Relaxed structures from a DFT study of the reaction SiH2Cl2(g) → SiH2Cl* + Cl* (dissociative adsorption) at the two atoms of one dimer (bare Si and bare Si) on otherwise H-covered Si(001)-2×1, with one Ge atom just under the site

They can include metastable forms and reference structures, such as a clean host or a free molecule. Learned potentials proposed many of the starting structures, and made any amorphous part.

A slab (Cl2GeH48Si112), relaxed in r2SCAN+rVV10 with the first 64 atoms held:
163
Lattice="15.3748 0 0 0 15.3748 0 0 0 27.5" pbc="T T F"
H 1.922 0.789 6
H 5.766 0.789 6
H 9.609 0.789 6
H 13.453 0.789 6
H 1.922 3.055 6
H 5.766 3.055 6
H 9.609 3.055 6
H 13.453 3.055 6
H 1.922 4.633 6
H 5.766 4.633 6
H 9.609 4.633 6
H 13.453 4.633 6
H 1.922 6.899 6
H 5.766 6.899 6
H 9.609 6.899 6
H 13.453 6.899 6
H 1.922 8.476 6
H 5.766 8.476 6
H 9.609 8.476 6
H 13.453 8.476 6
H 1.922 10.742 6
H 5.766 10.742 6
H 9.609 10.742 6
H 13.453 10.742 6
H 1.922 12.32 6
H 5.766 12.32 6
H 9.609 12.32 6
H 13.453 12.32 6
H 1.922 14.586 6
H 5.766 14.586 6
H 9.609 14.586 6
H 13.453 14.586 6
Si 1.922 1.922 6.968
Si 5.766 1.922 6.968
Si 9.609 1.922 6.968
Si 13.453 1.922 6.968
Si 1.922 5.766 6.968
Si 5.766 5.766 6.968
Si 9.609 5.766 6.968
Si 13.453 5.766 6.968
Si 1.922 9.609 6.968
Si 5.766 9.609 6.968
Si 9.609 9.609 6.968
Si 13.453 9.609 6.968
Si 1.922 13.453 6.968
Si 5.766 13.453 6.968
Si 9.609 13.453 6.968
Si 13.453 13.453 6.968
Si 0 1.922 8.327
Si 3.844 1.922 8.327
Si 7.687 1.922 8.327
Si 11.531 1.922 8.327
Si 0 5.766 8.327
Si 3.844 5.766 8.327
Si 7.687 5.766 8.327
Si 11.531 5.766 8.327
Si 0 9.609 8.327
Si 3.844 9.609 8.327
Si 7.687 9.609 8.327
Si 11.531 9.609 8.327
Si 0 13.453 8.327
Si 3.844 13.453 8.327
Si 7.687 13.453 8.327
Si 11.531 13.453 8.327
Si 3.88 0 9.685
Si 7.657 0 9.685
Si 11.567 -0.001 9.681
Si 15.346 -0.001 9.681
Si 3.87 3.843 9.684
Si 7.647 3.843 9.682
Si 11.561 3.844 9.685
Si 15.336 3.846 9.687
Si 3.874 7.687 9.684
Si 7.662 7.686 9.69
Si 11.568 7.686 9.686
Si 15.341 7.687 9.686
Si 3.874 11.531 9.684
Si 7.65 11.533 9.678
Si 11.57 11.533 9.678
Si 15.34 11.53 9.686
Si 9.61 11.548 10.935
Si 9.614 0.002 10.956
Si 1.917 3.845 10.961
Si 9.6 3.841 10.952
Si 1.921 7.686 10.962
Si 9.617 7.687 10.97
Si 1.921 11.529 10.959
Si 1.924 15.373 10.957
Si 5.77 0 11.129
Si 5.759 3.839 11.126
Si 13.446 3.851 11.134
Si 5.766 7.686 11.124
Si 13.455 7.687 11.132
Si 5.764 11.533 11.124
Si 13.452 11.525 11.132
Si 13.458 15.372 11.118
Si 1.922 1.919 12.271
Si 9.618 1.922 12.269
Si 1.914 5.765 12.281
Si 9.646 5.758 12.283
Si 1.923 9.608 12.277
Si 9.654 9.633 12.255
Si 1.925 13.451 12.274
Si 9.617 13.455 12.268
Si 5.768 1.923 12.535
Si 13.458 1.917 12.516
Si 5.726 5.764 12.521
Si 13.437 5.773 12.546
Si 5.759 9.607 12.522
Si 13.444 9.605 12.541
Si 5.77 13.451 12.531
Si 13.458 13.453 12.522
Si 7.806 9.665 13.732
Si 0.107 1.917 13.762
Si 3.732 1.919 13.767
Si 7.809 1.908 13.765
Si 11.435 1.92 13.759
Ge 7.759 5.72 13.825
Si 0.099 5.769 13.77
Si 3.718 5.763 13.787
Si 11.415 5.825 13.812
Si 0.108 9.607 13.768
Si 3.735 9.607 13.774
Si 11.419 9.557 13.798
Si 7.807 13.449 13.764
Si 11.431 13.449 13.76
Si 0.112 13.451 13.766
Si 3.737 13.451 13.769
Si 8.773 7.725 14.574
Si 0.701 3.841 14.982
Si 3.105 3.832 14.989
Si 8.475 3.777 15.025
Si 10.873 3.849 14.984
Si 0.713 7.688 14.992
Si 3.12 7.691 15
Si 0.718 11.529 14.987
Si 3.127 11.531 14.99
Si 8.448 11.544 14.99
Si 10.854 11.519 14.98
Si 0.717 15.373 14.985
Si 3.125 15.373 14.988
Si 8.419 15.365 14.984
Si 10.826 15.372 14.979
Si 10.992 7.699 15.23
H 0.181 -0.001 16.379
H 3.661 0.001 16.381
H 0.168 3.833 16.377
H 3.617 3.808 16.39
H 7.948 3.751 16.418
H 11.398 3.822 16.383
H 0.177 7.69 16.385
H 3.65 7.701 16.395
H 0.184 11.532 16.381
H 3.663 11.531 16.384
H 7.888 11.516 16.373
H 11.37 11.543 16.381
H 7.882 15.37 16.378
H 11.362 15.373 16.373
Cl 7.097 8.489 17.292
Cl 5.717 5.471 17.563
H 8.545 6.036 17.645
Si 7.29 6.63 18.139
H 7.254 6.791 19.602

A slab (Cl2GeH48Si112), relaxed in r2SCAN+rVV10 with the first 64 atoms held:
163
Lattice="15.3748 0 0 0 15.3748 0 0 0 27.5" pbc="T T F"
H 1.922 0.789 6
H 5.766 0.789 6
H 9.609 0.789 6
H 13.453 0.789 6
H 1.922 3.055 6
H 5.766 3.055 6
H 9.609 3.055 6
H 13.453 3.055 6
H 1.922 4.633 6
H 5.766 4.633 6
H 9.609 4.633 6
H 13.453 4.633 6
H 1.922 6.899 6
H 5.766 6.899 6
H 9.609 6.899 6
H 13.453 6.899 6
H 1.922 8.476 6
H 5.766 8.476 6
H 9.609 8.476 6
H 13.453 8.476 6
H 1.922 10.742 6
H 5.766 10.742 6
H 9.609 10.742 6
H 13.453 10.742 6
H 1.922 12.32 6
H 5.766 12.32 6
H 9.609 12.32 6
H 13.453 12.32 6
H 1.922 14.586 6
H 5.766 14.586 6
H 9.609 14.586 6
H 13.453 14.586 6
Si 1.922 1.922 6.968
Si 5.766 1.922 6.968
Si 9.609 1.922 6.968
Si 13.453 1.922 6.968
Si 1.922 5.766 6.968
Si 5.766 5.766 6.968
Si 9.609 5.766 6.968
Si 13.453 5.766 6.968
Si 1.922 9.609 6.968
Si 5.766 9.609 6.968
Si 9.609 9.609 6.968
Si 13.453 9.609 6.968
Si 1.922 13.453 6.968
Si 5.766 13.453 6.968
Si 9.609 13.453 6.968
Si 13.453 13.453 6.968
Si 0 1.922 8.327
Si 3.844 1.922 8.327
Si 7.687 1.922 8.327
Si 11.531 1.922 8.327
Si 0 5.766 8.327
Si 3.844 5.766 8.327
Si 7.687 5.766 8.327
Si 11.531 5.766 8.327
Si 0 9.609 8.327
Si 3.844 9.609 8.327
Si 7.687 9.609 8.327
Si 11.531 9.609 8.327
Si 0 13.453 8.327
Si 3.844 13.453 8.327
Si 7.687 13.453 8.327
Si 11.531 13.453 8.327
Si 3.88 0.001 9.685
Si 7.657 0 9.685
Si 11.568 0.001 9.681
Si 15.346 0.001 9.681
Si 3.871 3.842 9.682
Si 7.65 3.842 9.68
Si 11.568 3.842 9.68
Si 15.337 3.845 9.686
Si 3.874 7.69 9.685
Si 7.662 7.688 9.689
Si 11.568 7.689 9.686
Si 15.341 7.688 9.685
Si 3.874 11.53 9.686
Si 7.648 11.532 9.681
Si 11.562 11.529 9.684
Si 15.339 11.529 9.687
Si 9.608 3.83 10.941
Si 9.6 11.534 10.949
Si 1.924 0.001 10.957
Si 9.614 0.002 10.955
Si 1.918 3.844 10.958
Si 1.921 7.69 10.961
Si 9.617 7.688 10.969
Si 1.92 11.529 10.961
Si 5.77 0.002 11.129
Si 13.458 0.001 11.118
Si 5.76 3.838 11.121
Si 13.449 3.85 11.133
Si 5.767 7.694 11.124
Si 13.455 7.686 11.132
Si 5.764 11.531 11.13
Si 13.449 11.524 11.132
Si 1.924 1.922 12.274
Si 9.618 1.921 12.272
Si 9.66 5.746 12.257
Si 1.912 5.766 12.273
Si 1.924 9.609 12.283
Si 9.637 9.618 12.286
Si 1.924 13.454 12.272
Si 9.619 13.454 12.264
Si 5.77 1.924 12.535
Si 13.459 1.92 12.521
Si 5.727 5.767 12.506
Si 13.439 5.77 12.544
Si 5.759 9.609 12.54
Si 13.441 9.603 12.54
Si 5.768 13.453 12.531
Si 13.458 13.456 12.517
Si 0.111 1.922 13.766
Si 3.735 1.923 13.77
Si 7.809 1.918 13.77
Si 11.434 1.924 13.762
Ge 7.776 5.72 13.773
Si 0.102 5.767 13.769
Si 3.719 5.766 13.769
Si 11.416 5.822 13.804
Si 0.104 9.606 13.768
Si 3.732 9.609 13.79
Si 11.421 9.553 13.806
Si 7.788 9.664 13.794
Si 0.109 13.455 13.762
Si 3.734 13.455 13.767
Si 7.809 13.46 13.757
Si 11.434 13.454 13.756
Si 8.78 7.706 14.576
Si 0.717 0 14.985
Si 3.125 0.001 14.987
Si 10.827 -0.001 14.978
Si 0.713 3.845 14.987
Si 3.122 3.843 14.989
Si 8.462 3.8 15.02
Si 10.864 3.853 14.986
Si 0.711 7.686 14.991
Si 3.118 7.682 14.998
Si 0.706 11.532 14.982
Si 3.112 11.54 14.991
Si 10.865 11.524 14.977
Si 8.463 11.571 14.995
Si 8.42 15.372 14.984
Si 10.997 7.689 15.234
H 0.181 -0.001 16.378
H 3.661 -0.001 16.381
H 0.179 3.84 16.381
H 3.661 3.849 16.382
H 7.91 3.818 16.406
H 11.392 3.829 16.383
H 0.175 7.685 16.384
H 3.647 7.658 16.393
H 0.174 11.538 16.377
H 3.626 11.565 16.391
H 7.929 11.597 16.386
H 11.377 11.553 16.381
H 7.883 15.367 16.377
H 11.363 15.371 16.372
Cl 7.325 6.853 17.458
Cl 5.755 9.789 17.458
H 8.607 9.414 17.654
Si 7.379 8.777 18.163
H 7.31 8.732 19.632

A slab (Cl2GeH48Si112), relaxed in r2SCAN+rVV10 with the first 64 atoms held:
163
Lattice="15.3748 0 0 0 15.3748 0 0 0 27.5" pbc="T T F"
H 1.922 0.789 6
H 5.766 0.789 6
H 9.609 0.789 6
H 13.453 0.789 6
H 1.922 3.055 6
H 5.766 3.055 6
H 9.609 3.055 6
H 13.453 3.055 6
H 1.922 4.633 6
H 5.766 4.633 6
H 9.609 4.633 6
H 13.453 4.633 6
H 1.922 6.899 6
H 5.766 6.899 6
H 9.609 6.899 6
H 13.453 6.899 6
H 1.922 8.476 6
H 5.766 8.476 6
H 9.609 8.476 6
H 13.453 8.476 6
H 1.922 10.742 6
H 5.766 10.742 6
H 9.609 10.742 6
H 13.453 10.742 6
H 1.922 12.32 6
H 5.766 12.32 6
H 9.609 12.32 6
H 13.453 12.32 6
H 1.922 14.586 6
H 5.766 14.586 6
H 9.609 14.586 6
H 13.453 14.586 6
Si 1.922 1.922 6.968
Si 5.766 1.922 6.968
Si 9.609 1.922 6.968
Si 13.453 1.922 6.968
Si 1.922 5.766 6.968
Si 5.766 5.766 6.968
Si 9.609 5.766 6.968
Si 13.453 5.766 6.968
Si 1.922 9.609 6.968
Si 5.766 9.609 6.968
Si 9.609 9.609 6.968
Si 13.453 9.609 6.968
Si 1.922 13.453 6.968
Si 5.766 13.453 6.968
Si 9.609 13.453 6.968
Si 13.453 13.453 6.968
Si 0 1.922 8.327
Si 3.844 1.922 8.327
Si 7.687 1.922 8.327
Si 11.531 1.922 8.327
Si 0 5.766 8.327
Si 3.844 5.766 8.327
Si 7.687 5.766 8.327
Si 11.531 5.766 8.327
Si 0 9.609 8.327
Si 3.844 9.609 8.327
Si 7.687 9.609 8.327
Si 11.531 9.609 8.327
Si 0 13.453 8.327
Si 3.844 13.453 8.327
Si 7.687 13.453 8.327
Si 11.531 13.453 8.327
Si 3.88 0 9.686
Si 7.657 0 9.685
Si 11.566 0 9.684
Si 15.345 0 9.682
Si 3.871 3.842 9.683
Si 7.651 3.843 9.682
Si 11.565 3.843 9.683
Si 15.336 3.845 9.687
Si 3.873 7.688 9.682
Si 7.662 7.687 9.686
Si 11.57 7.688 9.684
Si 15.339 7.688 9.685
Si 3.874 11.531 9.684
Si 7.651 11.532 9.681
Si 11.566 11.531 9.682
Si 15.338 11.53 9.687
Si 9.607 11.538 10.947
Si 1.924 0 10.959
Si 9.612 0.002 10.959
Si 1.917 3.844 10.958
Si 9.606 3.837 10.951
Si 1.919 7.688 10.959
Si 9.617 7.687 10.962
Si 1.92 11.53 10.959
Si 5.77 0.001 11.13
Si 13.457 -0.001 11.122
Si 5.761 3.837 11.122
Si 13.448 3.851 11.135
Si 5.766 7.69 11.118
Si 13.455 7.687 11.133
Si 5.765 11.534 11.125
Si 13.45 11.523 11.133
Si 1.923 1.922 12.274
Si 9.616 1.922 12.276
Si 1.911 5.766 12.274
Si 9.658 5.757 12.266
Si 1.921 9.609 12.276
Si 9.65 9.619 12.268
Si 1.924 13.453 12.274
Si 9.615 13.453 12.271
Si 5.77 1.924 12.536
Si 13.457 1.92 12.522
Si 5.728 5.767 12.506
Si 13.437 5.772 12.546
Si 5.76 9.607 12.523
Si 13.439 9.603 12.543
Si 5.769 13.452 12.532
Si 13.457 13.452 12.522
Si 7.803 9.655 13.746
Si 0.11 1.921 13.767
Si 3.735 1.922 13.77
Si 7.807 1.916 13.775
Si 11.433 1.923 13.765
Ge 7.776 5.725 13.779
Si 0.102 5.768 13.771
Si 3.719 5.765 13.769
Si 11.415 5.83 13.807
Si 11.417 9.541 13.806
Si 0.106 9.607 13.768
Si 3.734 9.609 13.772
Si 11.429 13.448 13.762
Si 0.111 13.452 13.767
Si 3.736 13.453 13.769
Si 7.804 13.452 13.767
Si 8.732 7.714 14.652
Si 0.718 -0.001 14.986
Si 3.126 0 14.988
Si 0.713 3.845 14.987
Si 3.121 3.842 14.989
Si 8.461 3.802 15.024
Si 10.863 3.856 14.983
Si 0.717 7.688 14.992
Si 3.125 7.688 14.991
Si 0.717 11.529 14.986
Si 3.125 11.533 14.989
Si 8.444 11.544 14.99
Si 10.852 11.514 14.975
Si 8.418 15.368 14.989
Si 10.826 15.372 14.982
Si 11.002 7.688 15.251
H 0.183 -0.001 16.38
H 3.662 0 16.382
H 0.179 3.84 16.382
H 3.66 3.849 16.382
H 7.913 3.823 16.412
H 11.393 3.83 16.38
H 0.185 7.689 16.387
H 3.669 7.684 16.382
H 0.184 11.532 16.381
H 3.661 11.533 16.383
H 7.886 11.519 16.377
H 11.367 11.545 16.378
H 7.882 15.367 16.383
H 11.36 15.37 16.377
Cl 7.51 7.747 17.078
H 9.656 9.661 17.419
Si 9.072 8.568 18.207
H 9.976 7.474 18.577
Cl 8.202 9.333 19.885
